Relaxed structures from a DFT study of the gas-phase abstraction Ni(acac)2 + H → Ni(CH3C(O)CHC(CH2)O)(acac) + H2; acac: acetylacetonate

They can include metastable forms and fragments. Learned potentials proposed many of the starting structures.

The reactants' complex (10 C, 15 H, 1 Ni and 4 O atoms, quartet), relaxed in ωB97X-D3(BJ):
30
pbc="F F F"
Ni 0.604 0.466 0.431
C -2.128 3.367 1.8
H -3.108 3.303 2.291
H -1.439 3.951 2.429
H -2.23 3.903 0.844
C -1.52 2.011 1.536
O -0.373 2.032 0.981
C -2.223 0.851 1.905
H -3.202 0.98 2.367
C -1.741 -0.465 1.755
C -2.586 -1.62 2.237
H -2.004 -2.21 2.962
H -2.806 -2.278 1.382
H -3.527 -1.293 2.699
O -0.625 -0.791 1.242
C 0.707 -0.277 -3.718
H 0.659 0.761 -4.08
H 1.387 -0.857 -4.357
H -0.309 -0.694 -3.788
C 1.133 -0.271 -2.269
O 0.379 0.391 -1.49
C 2.301 -0.964 -1.889
H 2.852 -1.488 -2.67
C 2.828 -0.993 -0.587
C 4.126 -1.72 -0.325
H 3.949 -2.501 0.429
H 4.547 -2.173 -1.232
H 4.852 -1.011 0.103
O 2.303 -0.44 0.433
H -2.807 0.03 -1.422
